Relaxed structures: Fm-3m Pt(111) on I-42d SiO2(101)

13 cells of Pt(111) on 4 of SiO2(101), with [13-4] along [010]; the film is strained by +1.1% and −2.6% in the plane and +1.2% along its normal. The learned potential PET-MAD placed the film on the substrate, for up to three pairs of terminations. DFT then relaxed up to 6 Å on each side of the interface, with the rest of the substrate held and the rest of the film rigid, and the same atoms of each slab alone.

The strained slab of Fm-3m Pt(111) alone (78 Pt atoms), relaxed in r2SCAN+rVV10:
78
Lattice="-9.7713 0 0 -4.8856 -8.7825 0 0 0 25.6" pbc="T T F"
Pt -6.365 -8.498 7.074
Pt -13.505 -7.823 7.075
Pt -10.875 -7.147 7.074
Pt -8.244 -6.472 7.074
Pt -5.613 -5.795 7.074
Pt -2.982 -5.12 7.074
Pt -10.123 -4.445 7.074
Pt -7.492 -3.769 7.074
Pt -4.861 -3.093 7.074
Pt -2.231 -2.417 7.074
Pt -9.371 -1.742 7.074
Pt -6.741 -1.067 7.073
Pt -4.11 -0.391 7.074
Pt -10.516 -8.723 9.388
Pt -7.885 -8.048 9.388
Pt -5.254 -7.372 9.387
Pt -12.395 -6.696 9.388
Pt -9.763 -6.021 9.388
Pt -7.133 -5.345 9.388
Pt -4.502 -4.669 9.387
Pt -11.642 -3.994 9.388
Pt -9.011 -3.318 9.388
Pt -6.381 -2.642 9.388
Pt -3.75 -1.967 9.388
Pt -1.119 -1.292 9.389
Pt -8.261 -0.616 9.388
Pt -12.038 -8.262 11.662
Pt -9.407 -7.587 11.662
Pt -6.776 -6.912 11.661
Pt -4.146 -6.236 11.661
Pt -11.286 -5.561 11.662
Pt -8.655 -4.885 11.662
Pt -6.024 -4.209 11.662
Pt -3.394 -3.534 11.661
Pt -10.534 -2.858 11.662
Pt -7.904 -2.182 11.662
Pt -5.273 -1.507 11.662
Pt -2.642 -0.831 11.662
Pt -9.784 -0.155 11.662
Pt -6.413 -8.476 13.936
Pt -13.554 -7.8 13.936
Pt -10.923 -7.125 13.936
Pt -8.292 -6.449 13.936
Pt -5.661 -5.774 13.936
Pt -3.031 -5.098 13.936
Pt -10.171 -4.422 13.936
Pt -7.54 -3.747 13.936
Pt -4.91 -3.071 13.936
Pt -2.279 -2.396 13.936
Pt -9.419 -1.72 13.936
Pt -6.789 -1.044 13.936
Pt -4.158 -0.369 13.936
Pt -10.551 -8.698 16.211
Pt -7.92 -8.022 16.211
Pt -5.289 -7.346 16.211
Pt -12.43 -6.671 16.211
Pt -9.799 -5.995 16.211
Pt -7.168 -5.32 16.211
Pt -4.537 -4.644 16.211
Pt -11.678 -3.969 16.211
Pt -9.047 -3.293 16.211
Pt -6.417 -2.618 16.211
Pt -3.786 -1.942 16.211
Pt -1.155 -1.266 16.211
Pt -8.296 -0.591 16.211
Pt -12.056 -8.246 18.527
Pt -9.426 -7.57 18.527
Pt -6.795 -6.895 18.527
Pt -4.164 -6.219 18.527
Pt -11.305 -5.543 18.527
Pt -8.674 -4.868 18.527
Pt -6.043 -4.192 18.527
Pt -3.412 -3.517 18.527
Pt -10.553 -2.841 18.527
Pt -7.922 -2.166 18.527
Pt -5.292 -1.49 18.527
Pt -2.661 -0.814 18.527
Pt -9.801 -0.139 18.527

The interface (80 O, 78 Pt and 40 Si atoms), relaxed in r2SCAN+rVV10:
198
Lattice="-9.7713 0 0 -4.8856 -8.7825 0 0 0 48" pbc="T T F"
O -11.187 -6.924 7.008
O -6.301 -6.924 7.008
O -13.123 -8.435 8.321
O -8.237 -8.435 8.321
Si -11.746 -7.492 8.303
Si -6.86 -7.492 8.303
O -10.792 -8.552 9.2
O -5.907 -8.552 9.2
Si -9.273 -0.116 9.392
Si -4.388 -0.116 9.392
O -12.079 -6.423 9.564
O -7.193 -6.423 9.564
O -9.215 -1.656 9.905
O -4.329 -1.656 9.905
O -13.736 -7.893 10.999
O -8.851 -7.893 10.999
Si -12.434 -6.691 11.071
Si -7.548 -6.691 11.071
O -11.158 -3.329 11.081
O -6.272 -3.329 11.081
Si -9.934 -2.278 11.234
Si -5.048 -2.278 11.234
O -7.99 -5.33 11.803
O -3.104 -5.33 11.803
O -11.269 -7.283 12.023
O -6.383 -7.283 12.023
O -5.637 -0.977 12.016
O -0.752 -0.977 12.016
Si -7.429 -3.827 12.122
Si -2.543 -3.827 12.122
O -8.734 -2.9 12.093
O -3.848 -2.9 12.093
Si -10.018 -8.256 12.207
Si -5.133 -8.256 12.207
O -14.13 -8.075 13.602
O -9.244 -8.075 13.602
O -11.687 -3.684 13.602
O -6.801 -3.684 13.602
Si -9.771 -8.154 15.125
Si -4.886 -8.154 15.125
Si -7.329 -3.762 15.125
Si -2.443 -3.762 15.125
O -8.55 -4.814 15.194
O -3.664 -4.814 15.194
O -6.107 -0.422 15.194
O -1.221 -0.422 15.194
O -10.299 -6.716 15.632
O -5.413 -6.716 15.632
O -7.856 -2.325 15.632
O -2.97 -2.325 15.632
O -13.435 -8.618 16.07
O -8.55 -8.618 16.07
Si -9.771 -5.279 16.14
Si -4.886 -5.279 16.14
O -10.993 -4.227 16.07
O -6.107 -4.227 16.07
Si -7.329 -0.887 16.14
Si -2.443 -0.887 16.14
O -9.244 -5.357 17.662
O -4.359 -5.357 17.662
O -6.801 -0.966 17.662
O -1.916 -0.966 17.662
Si -9.771 -5.436 19.185
Si -4.886 -5.436 19.185
Si -7.328 -1.044 19.185
Si -2.443 -1.044 19.185
O -10.993 -6.487 19.254
O -6.107 -6.487 19.254
O -8.55 -2.096 19.254
O -3.664 -2.096 19.254
O -12.741 -8.389 19.692
O -7.856 -8.389 19.692
O -10.299 -3.998 19.692
O -5.413 -3.998 19.692
O -8.55 -5.901 20.13
O -3.664 -5.901 20.13
O -6.107 -1.509 20.13
O -1.221 -1.509 20.13
Si -12.214 -6.952 20.2
Si -7.329 -6.952 20.2
Si -9.771 -2.561 20.2
Si -4.886 -2.561 20.2
O -11.687 -7.03 21.722
O -6.801 -7.03 21.722
O -9.244 -2.639 21.722
O -4.359 -2.639 21.722
O -8.883 -7.841 22.955
O -13.721 -7.832 23.13
Si -12.315 -7.035 23.223
Si -7.505 -7.019 23.168
Si -9.586 -2.681 23.31
Si -4.684 -2.698 23.311
O -5.795 -3.837 23.59
O -7.813 -5.524 23.693
O -10.647 -3.826 23.729
O -10.219 -1.251 23.67
O -12.589 -5.552 23.797
O -5.239 -1.266 23.785
Si -9.822 -8.502 24.106
Si -5.042 -8.521 24.112
O -6.432 -7.712 24.143
O -8.213 -2.957 24.107
O -3.344 -3.026 24.142
O -11.246 -7.755 24.186
Si -7.184 -4.179 24.346
Si -12.041 -4.185 24.468
O -8.949 -8.293 25.425
O -14.216 -8.525 25.598
O -6.932 -4.374 25.927
O -11.853 -4.282 26.096
O -12.843 -6.538 26.627
Si -4.387 -7.473 26.802
O -5.673 -6.498 26.788
Si -8.747 -7.936 26.983
O -8.262 -6.335 27.087
Si -6.863 -5.443 27.153
Si -12.272 -5.213 27.381
O -10.225 -8.133 27.608
O -2.693 -0.099 27.574
O -13.972 -8.385 28.125
Pt -6.532 -4.266 29.142
Pt -11.026 -5.476 29.319
Pt -3.874 -4.792 29.259
Pt -9.131 -3.542 29.5
Pt -2.014 -2.866 29.515
Pt -4.656 -2.238 29.547
Pt -10.294 -8.24 29.587
Pt -8.435 -6.165 29.607
Pt -7.234 -1.61 29.622
Pt -9.869 -0.958 29.585
Pt -2.713 -0.179 29.576
Pt -12.901 -7.527 29.697
Pt -5.815 -6.798 29.741
Pt -11.436 -7.049 31.805
Pt -9.606 -5.047 31.816
Pt -2.427 -4.346 31.838
Pt -5.05 -3.705 31.78
Pt -10.289 -2.326 31.809
Pt -3.152 -1.67 31.828
Pt -6.133 -8.414 31.882
Pt -8.772 -7.747 31.864
Pt -4.279 -6.333 31.904
Pt -6.948 -5.684 31.899
Pt -7.662 -3.051 31.85
Pt -5.767 -0.989 31.851
Pt -8.392 -0.324 31.916
Pt -11.797 -8.607 34.142
Pt -9.925 -6.583 34.105
Pt -12.537 -5.903 34.12
Pt -5.41 -5.209 34.115
Pt -8.053 -4.556 34.121
Pt -10.674 -3.873 34.102
Pt -3.545 -3.196 34.139
Pt -6.179 -2.528 34.123
Pt -8.809 -1.857 34.141
Pt -1.662 -1.186 34.115
Pt -4.288 -0.508 34.113
Pt -4.67 -7.933 34.16
Pt -7.3 -7.264 34.16
Pt -10.317 -8.157 36.397
Pt -12.948 -7.482 36.397
Pt -5.808 -6.806 36.397
Pt -8.438 -6.131 36.397
Pt -11.069 -5.455 36.397
Pt -3.929 -4.779 36.397
Pt -6.559 -4.104 36.397
Pt -9.19 -3.428 36.397
Pt -2.049 -2.753 36.397
Pt -4.68 -2.077 36.397
Pt -7.311 -1.402 36.397
Pt -9.942 -0.726 36.397
Pt -2.801 -0.051 36.397
Pt -6.18 -8.379 38.672
Pt -8.81 -7.704 38.672
Pt -11.441 -7.028 38.672
Pt -4.301 -6.353 38.672
Pt -6.931 -5.677 38.672
Pt -9.562 -5.001 38.672
Pt -2.422 -4.326 38.672
Pt -5.052 -3.65 38.672
Pt -7.683 -2.975 38.672
Pt -10.314 -2.299 38.672
Pt -3.173 -1.624 38.672
Pt -5.804 -0.948 38.672
Pt -8.435 -0.272 38.672
Pt -11.815 -8.603 40.988
Pt -4.674 -7.927 40.988
Pt -7.305 -7.252 40.988
Pt -9.935 -6.576 40.988
Pt -12.566 -5.901 40.988
Pt -5.426 -5.225 40.988
Pt -8.056 -4.55 40.988
Pt -10.687 -3.874 40.988
Pt -3.546 -3.198 40.988
Pt -6.177 -2.523 40.988
Pt -8.808 -1.847 40.988
Pt -1.667 -1.172 40.988
Pt -4.298 -0.496 40.988

The slab of I-42d SiO2(101) alone (80 O and 40 Si atoms), relaxed in r2SCAN+rVV10:
120
Lattice="-9.7713 0 0 -4.8856 -8.7825 0 0 0 34.56" pbc="T T F"
O -11.187 -6.924 6.587
O -6.301 -6.924 6.587
O -13.123 -8.435 7.9
O -8.237 -8.435 7.9
Si -11.746 -7.492 7.882
Si -6.86 -7.492 7.882
O -10.792 -8.552 8.779
O -5.907 -8.552 8.779
Si -9.273 -0.116 8.971
Si -4.388 -0.116 8.971
O -12.079 -6.423 9.143
O -7.193 -6.423 9.143
O -9.215 -1.656 9.484
O -4.329 -1.656 9.484
O -13.736 -7.893 10.578
O -8.851 -7.893 10.578
Si -12.434 -6.691 10.65
Si -7.548 -6.691 10.65
O -11.158 -3.329 10.66
O -6.272 -3.329 10.66
Si -9.934 -2.278 10.813
Si -5.048 -2.278 10.813
O -7.99 -5.33 11.382
O -3.104 -5.33 11.382
O -11.269 -7.283 11.602
O -6.383 -7.283 11.602
O -5.637 -0.977 11.595
O -0.752 -0.977 11.595
Si -7.429 -3.827 11.701
Si -2.543 -3.827 11.701
O -8.734 -2.9 11.672
O -3.848 -2.9 11.672
Si -10.018 -8.256 11.786
Si -5.133 -8.256 11.786
O -14.13 -8.075 13.181
O -9.244 -8.075 13.181
O -11.687 -3.684 13.181
O -6.801 -3.684 13.181
Si -9.771 -8.154 14.704
Si -4.886 -8.154 14.704
Si -7.329 -3.762 14.704
Si -2.443 -3.762 14.704
O -8.55 -4.814 14.773
O -3.664 -4.814 14.773
O -6.107 -0.422 14.773
O -1.221 -0.422 14.773
O -10.299 -6.716 15.211
O -5.413 -6.716 15.211
O -7.856 -2.325 15.211
O -2.97 -2.325 15.211
O -13.435 -8.618 15.649
O -8.55 -8.618 15.649
O -10.993 -4.227 15.649
O -6.107 -4.227 15.649
Si -9.771 -5.279 15.719
Si -4.886 -5.279 15.719
Si -7.329 -0.887 15.719
Si -2.443 -0.887 15.719
O -9.244 -5.357 17.241
O -4.359 -5.357 17.241
O -6.801 -0.966 17.241
O -1.916 -0.966 17.241
O -10.993 -6.487 18.833
O -6.107 -6.487 18.833
Si -9.771 -5.436 18.764
Si -4.886 -5.436 18.764
O -8.55 -2.096 18.833
O -3.664 -2.096 18.833
Si -7.328 -1.044 18.764
Si -2.443 -1.044 18.764
O -12.741 -8.389 19.271
O -7.856 -8.389 19.271
O -10.299 -3.998 19.271
O -5.413 -3.998 19.271
O -8.55 -5.901 19.709
O -3.664 -5.901 19.709
O -6.107 -1.509 19.709
O -1.221 -1.509 19.709
Si -12.214 -6.952 19.778
Si -7.329 -6.952 19.778
Si -9.771 -2.561 19.778
Si -4.886 -2.561 19.778
O -11.687 -7.03 21.301
O -6.801 -7.03 21.301
O -9.244 -2.639 21.301
O -4.359 -2.639 21.301
Si -12.394 -6.884 22.728
Si -7.509 -6.885 22.728
O -13.653 -7.861 22.836
O -8.765 -7.865 22.831
Si -9.853 -2.514 22.811
Si -4.969 -2.514 22.811
O -8.043 -5.386 22.915
O -3.153 -5.385 22.919
O -11.128 -3.49 22.904
O -6.24 -3.494 22.909
O -5.514 -1.019 23.161
O -0.626 -1.019 23.16
Si -7.491 -4.092 23.73
Si -2.605 -4.087 23.729
Si -9.908 -8.42 23.846
Si -5.023 -8.421 23.848
O -8.673 -2.996 23.82
O -3.788 -2.993 23.819
O -11.192 -7.234 23.86
O -6.314 -7.237 23.872
O -11.852 -4.715 25.122
O -6.973 -4.725 25.122
O -14.289 -8.595 25.316
O -9.394 -8.59 25.312
Si -11.356 -6.167 25.612
Si -6.474 -6.177 25.611
O -9.837 -6.192 25.987
O -4.958 -6.192 25.998
O -12.39 -7.115 26.272
O -7.504 -7.122 26.286
Si -13.95 -7.584 26.655
Si -9.068 -7.585 26.657
O -9.489 -8.074 28.016
O -4.566 -8.08 28.022
